Relaxed structures from a DFT study of an ordered monolayer of the alkyne C12H5F17 (Si-H* + R-C≡CH → Si-CH=CHR*, R = 1H,1H,2H,2H-perfluorodecyl) on Si(100)-(2×1), with one H on each dimer atom

They can include metastable forms, forms that only their symmetry keeps from distorting, and reference structures, such as a clean host or a free molecule. Many lattices were held, and may come from another functional. Learned potentials proposed many of the starting structures, and made any amorphous part.

A slab (24 C, 34 F, 22 H and 28 Si atoms), relaxed in rev-vdW-DF2 with the first 16 atoms held:
108
Lattice="5.4358 -5.4358 0 5.4358 5.4358 0 0 0 48" pbc="T T F"
H 3.521 -1.914 1
H 4.632 -0.804 1
H 0.806 0.806 1.006
H 6.239 0.804 1
H 1.912 1.912 1.006
H 7.35 1.914 1
H 3.524 3.523 1.006
H 4.63 4.63 1.006
Si 2.718 -2.718 1.928
Si 0 0 1.928
Si 5.436 0 1.928
Si 2.718 2.718 1.928
Si 4.077 -4.077 3.287
Si 1.359 -1.359 3.287
Si 6.795 -1.359 3.287
Si 4.077 1.359 3.287
Si 5.413 -2.698 4.658
Si 2.743 -0.029 4.663
Si 8.129 0.028 4.662
Si 5.457 2.697 4.655
Si 1.352 1.349 5.949
Si 4.077 4.077 5.946
Si 4.081 -1.367 6.117
Si 6.788 1.368 6.112
Si 8.147 -2.719 7.264
Si 5.433 5.427 7.292
Si 5.429 0.01 7.522
Si 8.148 2.72 7.533
Si 6.874 -1.424 8.763
Si 1.3 -1.268 8.807
Si 9.565 1.262 8.789
Si 3.99 1.445 8.774
Si 5.904 -3.188 9.985
Si 8.682 -0.563 10.028
Si 4.982 3.177 10.046
Si 2.195 0.557 10.056
H 5.473 -2.736 11.362
H 8.27 -0.219 11.431
H 7.596 2.799 11.424
C 5.531 2.472 11.7
C 2.622 0.169 11.84
H 3.432 -0.554 12.033
C 6.821 2.357 12.068
H 4.746 2.034 12.333
H 6.607 -4.018 12.743
C 1.983 0.695 12.9
H 8.278 1.119 13.007
H 5.978 0.001 13.256
C 7.369 1.676 13.295
C 6.375 0.734 13.979
H 7.714 2.441 14.016
C 2.269 0.35 14.328
H 3.103 -0.367 14.376
H 5.523 1.303 14.38
H 6.033 4.371 14.397
F 7.894 -0.994 14.633
H 2.573 1.254 14.888
C 1.024 -0.254 15.012
C 7.004 -0.045 15.122
H 5.675 -4.929 15.161
F 5.381 -1.77 15.189
F 7.731 0.787 15.943
C 5.932 -0.79 15.988
F 2.387 -1.795 16.192
F 4.949 0.114 16.287
F 5.163 2.937 16.332
C 1.407 -0.827 16.362
F 7.381 -2.359 17.035
C 5.661 3.939 17.134
F 1.946 0.158 17.159
C 6.412 -1.44 17.333
F 10.116 -0.56 17.298
F 4.796 -3.19 17.397
F 6.951 -0.462 18.113
C 5.268 -2.153 18.153
F 6.985 2.37 18.331
F 4.262 -1.258 18.363
C 6.033 3.328 18.532
F 4.33 1.658 18.569
F 1.123 -1.111 19.302
C 4.842 2.673 19.324
F 6.703 -3.621 19.367
F 3.873 3.615 19.515
C 5.705 -2.712 19.558
F 9.464 1.017 19.614
F 6.18 -1.678 20.311
C 4.539 -3.4 20.365
F 6.244 1.172 20.545
F 3.555 -2.481 20.591
C 5.258 2.097 20.732
F 3.599 0.38 20.783
C 4.09 1.41 21.53
F 5.746 3.119 21.492
F 5.936 -4.927 21.567
F 3.096 2.325 21.736
C 4.967 -3.986 21.755
F 8.681 -0.238 21.87
F 5.465 -2.983 22.535
C 9.248 0.768 22.568
F 5.486 -0.097 22.76
C 4.51 0.842 22.93
F 8.295 1.664 22.901
F 2.788 -0.844 23.039
C 3.352 0.163 23.739
F 9.779 0.258 23.704
F 4.997 1.854 23.705
F 2.398 1.061 24.066
F 3.877 -0.344 24.879

A slab (24 C, 34 F, 22 H and 28 Si atoms), relaxed in rev-vdW-DF2 with the first 16 atoms held:
108
Lattice="5.4358 -5.4358 0 5.4358 5.4358 0 0 0 48" pbc="T T F"
H 3.521 -1.914 1
H 4.632 -0.804 1
H 0.806 0.806 1.006
H 6.239 0.804 1
H 1.912 1.912 1.006
H 7.35 1.914 1
H 3.524 3.523 1.006
H 4.63 4.63 1.006
Si 2.718 -2.718 1.928
Si 0 0 1.928
Si 5.436 0 1.928
Si 2.718 2.718 1.928
Si 4.077 -4.077 3.287
Si 1.359 -1.359 3.287
Si 6.795 -1.359 3.287
Si 4.077 1.359 3.287
Si 5.413 -2.698 4.658
Si 2.743 -0.029 4.663
Si 8.129 0.028 4.661
Si 5.458 2.697 4.655
Si 1.353 1.351 5.948
Si 4.078 4.079 5.945
Si 4.083 -1.366 6.117
Si 6.79 1.368 6.112
Si 8.148 -2.716 7.264
Si 5.434 5.43 7.291
Si 5.432 0.01 7.523
Si 8.15 2.719 7.532
Si 6.877 -1.425 8.766
Si 1.303 -1.266 8.802
Si 9.566 1.263 8.791
Si 3.995 1.449 8.77
Si 5.907 -3.19 9.987
Si 8.685 -0.564 10.031
Si 2.202 0.558 10.048
Si 4.987 3.18 10.043
H 5.476 -2.743 11.366
H 8.275 -0.224 11.435
H 7.615 2.835 11.382
C 5.559 2.482 11.691
C 2.654 0.178 11.826
H 3.462 -0.548 12.012
C 6.856 2.386 12.04
H 4.788 2.038 12.337
H 6.67 -3.984 12.745
C 2.043 0.724 12.893
H 8.346 1.171 12.958
H 6.058 0.027 13.239
C 7.433 1.715 13.259
C 6.461 0.762 13.957
H 7.779 2.486 13.974
C 2.354 0.387 14.317
H 3.197 -0.32 14.357
H 5.611 1.322 14.374
H 6.138 4.387 14.402
F 8.001 -0.959 14.584
H 2.652 1.296 14.873
C 1.124 -0.233 15.013
C 7.114 -0.014 15.088
H 5.767 -4.918 15.169
F 5.504 -1.749 15.171
F 7.85 0.82 15.898
C 6.058 -0.768 15.967
F 2.51 -1.763 16.182
F 5.075 0.131 16.282
F 5.287 2.966 16.346
C 1.528 -0.799 16.358
F 7.52 -2.34 17.001
F 2.074 0.193 17.141
C 5.796 3.964 17.146
C 6.557 -1.416 17.306
F 10.251 -0.538 17.333
F 4.939 -3.159 17.388
C 5.423 -2.126 18.141
F 7.11 -0.435 18.07
F 7.104 2.354 18.315
F 4.42 -1.23 18.371
C 6.192 3.347 18.534
F 4.397 1.781 18.603
F 6.803 -3.669 19.329
F 1.344 -1.107 19.276
C 5.004 2.738 19.364
C 5.877 -2.691 19.538
F 9.454 1.235 19.648
F 4.102 3.727 19.632
F 6.452 -1.686 20.255
C 4.698 -3.286 20.399
F 6.259 1.019 20.438
F 3.847 -2.273 20.74
C 5.454 2.083 20.724
F 3.503 0.717 20.888
F 0.393 0.301 21.393
F 6.169 2.996 21.442
C 4.271 1.574 21.622
C 5.162 -3.993 21.718
F 3.513 2.648 21.994
F 8.519 0.278 22.06
F 6.003 -3.173 22.413
F 5.363 -0.328 22.579
C 9.44 1.039 22.692
C 4.718 0.823 22.925
F 3.397 -3.308 23.209
F 2.629 -0.331 23.24
F 5.573 1.612 23.639
F 9.973 0.32 23.707
C 3.547 0.422 23.884
F 2.939 1.512 24.398
F 4.065 -0.303 24.902

A slab (24 C, 34 F, 22 H and 28 Si atoms), relaxed in rev-vdW-DF2 with the first 16 atoms held:
108
Lattice="5.4358 -5.4358 0 5.4358 5.4358 0 0 0 48" pbc="T T F"
H 3.521 -1.914 1
H 4.632 -0.804 1
H 0.806 0.806 1.006
H 6.239 0.804 1
H 1.912 1.912 1.006
H 7.35 1.914 1
H 3.524 3.523 1.006
H 4.63 4.63 1.006
Si 2.718 -2.718 1.928
Si 0 0 1.928
Si 5.436 0 1.928
Si 2.718 2.718 1.928
Si 4.077 -4.077 3.287
Si 1.359 -1.359 3.287
Si 6.795 -1.359 3.287
Si 4.077 1.359 3.287
Si 5.41 -2.695 4.657
Si 2.742 -0.025 4.661
Si 8.131 0.025 4.66
Si 5.46 2.694 4.66
Si 6.79 -4.079 5.944
Si 4.078 4.078 5.947
Si 4.078 -1.363 6.114
Si 6.797 1.361 6.116
Si 8.145 -2.713 7.268
Si 0.003 -0.003 7.282
Si 2.723 -2.721 7.534
Si 5.436 -0.001 7.523
Si 4.173 -4.147 8.79
Si 6.877 -1.43 8.783
Si 3.994 1.44 8.761
Si 6.718 4.149 8.791
Si 5.958 -3.206 10.048
Si 8.665 -0.499 10.028
Si 2.222 0.506 10.025
Si 4.927 3.211 10.026
H 8.263 -0.108 11.43
H 2.637 0.109 11.422
C 5.36 -2.686 11.743
H 6.356 1.948 11.722
C 5.436 2.556 11.702
H 4.732 -1.78 11.781
H 6.133 -4.296 12.879
C 5.515 -3.385 12.88
C 4.761 2.698 12.855
H 3.839 3.296 12.889
H 5.981 1.342 13.986
H 4.372 -2.069 14.146
H 3.926 -3.773 14.214
C 4.794 -3.088 14.163
C 5.237 2.136 14.164
H 6.657 3.769 14.396
H 4.402 1.697 14.736
F 7.473 -1.903 14.988
C 5.875 3.268 14.991
H 5.117 4.021 15.261
H 6.247 -4.203 15.364
C 5.59 -3.322 15.457
C 6.449 -2.15 15.894
F 5.702 -0.993 15.96
F 7.499 1.827 15.973
H 4.891 -3.528 16.282
F 2.74 -0.993 16.3
C 6.513 2.76 16.266
C 1.747 -1.529 17.088
F 2.59 2.021 17.115
F 5.583 2.127 17.056
F 8.802 -0.75 17.215
C 7.101 -2.416 17.297
F 0.797 -0.561 17.291
C 7.798 -1.215 18.026
F 6.114 -2.882 18.124
F 6.884 -0.223 18.209
F 3.296 -2.895 18.258
C 2.358 -1.922 18.474
F 4.066 -0.257 18.491
F 3.935 2.902 19.242
F 6.795 3.005 19.247
C 3.042 -0.736 19.253
C 8.409 -1.585 19.433
F 2.116 0.251 19.431
F 10.045 0.159 19.468
F 7.416 -2.107 20.21
C 9.044 -0.38 20.224
F 8.082 0.566 20.428
F 4.555 -2.105 20.479
C 3.612 -1.135 20.664
F 5.283 0.573 20.702
F 2.595 -1.636 21.421
C 4.273 0.052 21.457
F 5.142 3.689 21.452
C 9.635 -0.775 21.63
F 5.917 -4.543 21.693
F 3.332 1.02 21.667
F 8.628 -1.271 22.406
C 10.302 0.408 22.414
F 9.389 1.405 22.599
F 5.828 -1.296 22.681
C 4.863 -0.349 22.853
F 6.517 1.402 22.961
F 3.869 -0.864 23.634
C 5.509 0.832 23.655
C 5.413 -5.407 23.833
F 6.315 4.462 23.762
F 4.589 1.777 23.953
F 6.022 -4.316 24.352
F 9.845 -0.339 24.657
F 6.007 0.336 24.81

A slab (24 C, 34 F, 28 H and 42 Si atoms), relaxed in rev-vdW-DF2 with the first 24 atoms held:
128
Lattice="5.4358 -5.4358 0 8.1536 8.1536 0 0 0 48" pbc="T T F"
H 3.521 -1.914 1
H 4.632 -0.804 1
H 0.806 0.806 1.006
H 6.239 0.804 1
H 1.912 1.912 1.006
H 7.35 1.914 1
H 3.524 3.523 1.006
H 8.957 3.521 1
H 4.63 4.63 1.006
H 10.068 4.632 1
H 6.241 6.241 1.006
H 7.348 7.348 1.006
Si 2.718 -2.718 1.928
Si 0 0 1.928
Si 5.436 0 1.928
Si 2.718 2.718 1.928
Si 8.154 2.718 1.928
Si 5.436 5.436 1.928
Si 4.077 -4.077 3.287
Si 1.359 -1.359 3.287
Si 6.795 -1.359 3.287
Si 4.077 1.359 3.287
Si 9.513 1.359 3.287
Si 6.795 4.077 3.287
Si 5.414 -2.692 4.655
Si 2.743 -0.024 4.66
Si 8.132 0.019 4.657
Si 5.461 2.692 4.66
Si 10.845 2.743 4.652
Si 8.176 5.413 4.657
Si 6.796 -4.071 5.944
Si 12.225 1.363 5.938
Si 4.077 4.073 5.95
Si 4.083 -1.36 6.111
Si 6.798 1.353 6.11
Si 9.513 4.075 6.108
Si 5.422 -5.421 7.259
Si 10.87 0.005 7.271
Si 2.72 2.715 7.285
Si 2.718 -2.718 7.515
Si 5.441 -0.002 7.528
Si 8.159 2.711 7.519
Si 1.275 -1.27 8.737
Si 6.871 -1.441 8.792
Si 9.592 1.28 8.788
Si 4.005 1.429 8.79
Si 12.298 3.998 8.783
Si 6.727 4.157 8.761
Si 5.938 -3.238 10.015
Si 8.664 -0.51 10.024
Si 2.213 0.487 10.018
Si 11.392 2.194 10.018
Si 4.949 3.227 10.009
Si 7.684 5.929 10.003
H 5.552 -2.859 11.424
H 8.283 -0.124 11.432
H 11.013 2.577 11.428
H 5.37 2.86 11.407
H 4.748 0.28 11.601
C 8.308 5.46 11.707
C 2.656 0.006 11.77
H 9.398 5.365 11.832
C 3.907 0.007 12.258
H 1.831 -0.248 12.455
H 6.441 5.38 12.702
C 7.535 5.282 12.788
F 3.524 2.775 13.492
H 5.084 -1.036 13.714
C 4.273 -0.285 13.683
H 5.643 1.416 13.894
F 12.781 2.439 14.049
H 3.413 -0.709 14.224
C 8.042 4.97 14.165
H 9.14 5.077 14.206
C 4.797 0.956 14.433
H 7.821 3.913 14.409
C 3.743 2.034 14.64
F 8.936 -0.279 14.878
F 2.534 1.482 15
H 6.274 5.746 15.167
C 7.733 7.278 15.233
F 0.946 -0.697 15.345
C 7.368 5.81 15.262
F 4.715 -3.388 15.38
H 5.161 0.651 15.425
F 5.431 3.454 15.51
C 4.146 3.035 15.767
F 7.371 -1.494 15.884
C 8.683 -1.122 15.929
F 11.132 2.551 16.204
H 7.637 5.421 16.255
F 8.475 1.884 16.41
C 12.492 2.623 16.401
C 4.702 -4.02 16.59
F 10.723 5.201 16.782
F 4.152 2.347 16.951
F 5.944 -3.93 17.143
F 4.842 -1.228 17.184
C 8.936 -0.318 17.26
F 10.271 -0.028 17.316
F 6.793 0.716 17.262
C 8.118 1.016 17.401
C 3.675 -3.273 17.524
F 12.797 1.974 17.571
F 2.505 -0.341 17.81
F 8.531 4.005 18.086
C 4.222 -1.956 18.162
F 8.605 -1.097 18.329
F 6.475 3.189 18.258
F 11.463 4.045 18.539
C 3.096 -1.062 18.804
C 8.302 1.735 18.791
C 7.719 3.189 18.819
F 5.137 -2.276 19.121
F 9.629 1.802 19.097
F 2.414 1.916 19.316
F 2.154 -1.864 19.384
F 4.75 0.548 19.418
F 7.666 1 19.75
C 3.629 -0.075 19.894
F 7.244 5.124 20.098
C 7.582 3.822 20.243
C 2.615 1.038 20.317
F 1.429 0.494 20.672
F 8.751 3.747 20.916
F 3.95 -0.78 21.015
F 6.617 3.204 20.956
F 3.125 1.704 21.378

A slab (24 C, 34 F, 28 H and 42 Si atoms), relaxed in rev-vdW-DF2 with the first 24 atoms held:
128
Lattice="0 10.8715 0 -8.1537 2.7179 0 0 0 48" pbc="T T F"
H -3.522 1.914 1
H -7.348 3.524 1.006
H -1.914 3.522 1
H -6.242 4.63 1.006
H -0.804 4.632 1
H -4.63 6.241 1.006
H -3.524 7.348 1.006
H -7.35 8.957 1
H -1.912 8.959 1.006
H -6.239 10.068 1
H -0.806 10.066 1.006
H -4.632 11.675 1
Si 0 0 1.928
Si -2.718 2.718 1.928
Si -5.436 5.436 1.928
Si 0 5.436 1.928
Si -2.718 8.154 1.928
Si -5.436 10.872 1.928
Si -1.359 1.359 3.287
Si -4.077 4.077 3.287
Si -6.795 6.795 3.287
Si -1.359 6.795 3.287
Si -4.077 9.513 3.287
Si -6.795 12.231 3.287
Si -5.411 2.696 4.651
Si -0.023 2.741 4.654
Si -2.697 5.413 4.652
Si -5.459 8.175 4.652
Si -8.131 10.847 4.651
Si -2.741 10.897 4.652
Si -6.785 4.084 5.937
Si -4.082 6.79 5.938
Si -1.357 9.514 5.932
Si -4.075 1.365 6.1
Si -1.363 4.077 6.099
Si -6.796 9.51 6.096
Si -8.145 2.72 7.249
Si -5.434 5.439 7.282
Si -2.725 8.157 7.251
Si -2.728 2.731 7.516
Si -0.006 5.436 7.504
Si -5.437 10.873 7.498
Si -1.28 1.29 8.735
Si -1.45 6.865 8.744
Si -4.161 4.154 8.798
Si -6.733 6.726 8.773
Si -4.009 9.44 8.75
Si -6.866 12.304 8.75
Si -2.199 10.364 9.944
Si -5.943 3.194 10.025
Si -7.648 4.912 9.98
Si -3.216 5.949 10.027
Si -4.935 7.654 9.987
Si -0.506 8.654 9.963
H -0.593 5.749 11.334
H -2.549 10.75 11.347
H -8.063 5.265 11.384
H -5.311 8.055 11.396
H -0.133 8.304 11.38
H -5.649 11.495 11.596
C -5.508 2.729 11.786
C -2.652 5.677 11.795
C -1.351 5.686 12.131
C -5.446 12.346 12.266
H -5.299 3.553 12.487
H -3.402 5.618 12.599
H -7.344 7.06 12.813
H -3.881 10.219 13.239
H -2.98 11.752 13.189
C -0.783 5.661 13.518
H -0.211 6.596 13.673
C -7.989 7.18 13.698
C -3.768 11.202 13.727
C -5.09 11.99 13.681
H -0.412 3.529 13.814
F -5.693 5.604 14.066
H -5.888 11.37 14.125
H -5.005 2.034 14.286
H -1.584 5.642 14.273
F -1.098 10.524 14.283
F -6.162 8.362 14.674
C -7.082 7.344 14.896
F -2.353 8.8 14.894
C -3.278 10.979 15.138
C -6.278 6.054 15.231
C -2 10.085 15.222
F -7.168 5.103 15.649
F -2.96 1.321 15.731
F -4.052 6.753 15.694
F -7.8 11.297 15.752
F -4.258 10.391 15.908
F -4.701 3.877 16.017
F -7.807 7.691 16.013
C -5.148 6.208 16.307
C -1.286 10.09 16.619
F -0.514 0.344 16.694
F -2.373 4.871 16.673
C -0.362 8.854 16.888
C -4.73 4.852 16.979
F -1.145 7.777 17.18
F -5.566 7.054 17.287
F -2.227 10.131 17.604
F -6.435 12.517 17.579
C -3.319 4.909 17.66
F -1.001 2.869 17.798
F -6.681 9.613 17.75
F -5.662 4.525 17.918
C -7.503 11.821 18.07
F -3.609 2.588 18.172
F -3.204 6.088 18.337
C -3.048 3.729 18.664
C -6.982 10.505 18.736
F -4.622 10.831 18.82
C -1.524 3.463 18.906
F -8.118 12.572 19.03
F -0.891 4.657 19.116
F -7.98 9.991 19.514
C -5.708 10.703 19.627
F -3.641 4.029 19.857
F -5.472 8.337 19.954
F -1.927 1.396 20.058
C -1.203 2.537 20.124
F -8.043 4.938 20.089
F -5.843 11.84 20.374
C -5.429 9.519 20.611
F -4.197 9.676 21.144
F -1.466 3.159 21.292
F -6.331 9.498 21.615

A slab (24 C, 34 F, 28 H and 42 Si atoms), relaxed in rev-vdW-DF2 with the first 24 atoms held:
128
Lattice="5.4358 -5.4358 0 8.1536 8.1536 0 0 0 48" pbc="T T F"
H 3.521 -1.914 1
H 4.632 -0.804 1
H 0.806 0.806 1.006
H 6.239 0.804 1
H 1.912 1.912 1.006
H 7.35 1.914 1
H 3.524 3.523 1.006
H 8.957 3.521 1
H 4.63 4.63 1.006
H 10.068 4.632 1
H 6.241 6.241 1.006
H 7.348 7.348 1.006
Si 2.718 -2.718 1.928
Si 0 0 1.928
Si 5.436 0 1.928
Si 2.718 2.718 1.928
Si 8.154 2.718 1.928
Si 5.436 5.436 1.928
Si 4.077 -4.077 3.287
Si 1.359 -1.359 3.287
Si 6.795 -1.359 3.287
Si 4.077 1.359 3.287
Si 9.513 1.359 3.287
Si 6.795 4.077 3.287
Si 5.412 -2.695 4.654
Si 2.744 -0.025 4.656
Si 8.13 0.026 4.653
Si 5.46 2.694 4.66
Si 10.85 2.739 4.656
Si 8.179 5.409 4.66
Si 9.511 -1.352 5.941
Si 1.361 1.36 5.938
Si 6.795 6.794 5.947
Si 4.08 -1.361 6.108
Si 6.798 1.356 6.112
Si 9.519 4.072 6.112
Si 8.148 -2.709 7.264
Si 0.006 0.002 7.267
Si 10.866 0.004 7.278
Si 2.723 -2.719 7.521
Si 5.438 -0.003 7.522
Si 8.157 2.716 7.524
Si 4.165 -4.153 8.774
Si 6.866 -1.446 8.786
Si 1.292 -1.275 8.769
Si 9.584 1.276 8.795
Si 3.995 1.443 8.752
Si 6.714 4.149 8.771
Si 5.961 -3.252 10.023
Si 8.666 -0.538 10.014
Si 2.255 0.487 10.024
Si 11.389 2.214 10.002
Si 4.952 3.194 10.031
Si 7.659 5.94 10.001
H 7.569 3.007 11.344
H 5.568 -2.88 11.428
H 8.26 -0.174 11.418
H 11.03 2.626 11.406
H 8.046 5.568 11.409
C 2.98 -0.098 11.65
H 4.079 -0.064 11.681
C 5.515 2.791 11.776
C 6.814 2.82 12.125
H 4.759 2.614 12.557
H 1.23 -0.677 12.692
C 2.329 -0.642 12.692
H 9.332 2.172 12.724
H 4.92 -1.568 12.967
H 8.474 0.832 13.516
C 7.372 2.727 13.514
C 8.676 1.913 13.573
H 7.593 3.761 13.843
H 2.631 -2.326 13.949
C 2.963 -1.271 13.899
C 4.493 -1.204 13.917
F 7.222 -2.573 14.112
H 4.837 -0.168 14.067
F 11.686 2.059 14.084
H 6.624 2.329 14.219
F 10.657 0.145 14.506
F 4.773 -3.405 14.761
H 2.558 -0.8 14.811
C 9.446 2.191 14.845
C 10.818 1.438 14.944
F 9.739 3.542 14.943
C 5.065 -2.074 15.012
C 6.615 -1.963 15.184
F 6.961 -0.633 15.167
F 8.262 6.9 15.609
F 3.568 1.463 15.847
F 8.682 1.87 15.948
F 3.906 3.653 15.899
F 4.504 -1.758 16.235
F 7.41 4.919 16.154
C 11.43 1.382 16.388
C 7.167 -2.588 16.508
C 3.284 2.618 16.531
C 7.451 6.244 16.493
F 6.563 -3.794 16.708
F 11.436 2.647 16.905
F 10.123 5.528 16.98
F 10.623 0.588 17.15
F 6.042 2.343 17.065
F 6.848 -1.751 17.539
F 5.129 0.493 17.889
C 8.092 6.378 17.925
C 3.851 2.501 17.993
C 5.267 1.837 18.072
C 9.372 5.482 18.119
F 8.44 7.683 18.116
F 8.976 4.194 18.329
F 3.93 3.756 18.524
F 8.022 1.09 18.609
F 4.057 -3.482 18.714
F 2.983 1.754 18.735
F 7.175 6.03 18.87
F 2.753 -1.053 18.967
C 10.272 5.944 19.315
C 5.998 2.083 19.435
F 6.456 3.364 19.461
C 3.232 -3.217 19.75
C 7.215 1.133 19.693
F 6.798 -0.117 19.984
F 10.862 3.779 20.206
F 9.477 6.177 20.402
F 5.112 1.907 20.46
F 3.952 -2.648 20.744
F 7.923 1.607 20.743
